Relaxed structures from a DFT study of the gas-phase oxidative addition Ru(CO)3 + HI → RuHI(CO)3

They can include metastable forms and fragments. Learned potentials proposed many of the starting structures.

A free molecule (3 C, 1 H, 1 I, 3 O and 1 Ru atoms, singlet), relaxed in ωB97X-D3(BJ):
9
pbc="F F F"
Ru 0.242 -0.101 0.132
C -0.23 0.9 1.748
O -0.565 1.441 2.685
C 0.5 -1.357 -1.35
O 0.585 -2.111 -2.19
C -0.063 1.364 -1.009
O -0.256 2.251 -1.702
H -1.266 -0.367 -0.031
I 1.054 -2.02 1.717

The reactants' complex (3 C, 1 H, 1 I, 3 O and 1 Ru atoms, singlet), relaxed in ωB97X-D3(BJ):
9
pbc="F F F"
Ru 0.118 0.242 0.188
C 1.504 -0.544 1.141
O 2.386 -0.98 1.731
C 0.659 -0.699 -1.382
O 0.845 -1.396 -2.274
C -1.029 0.017 1.696
O -1.759 -0.304 2.52
I -1.55 1.891 -1.027
H -1.174 1.772 -2.594
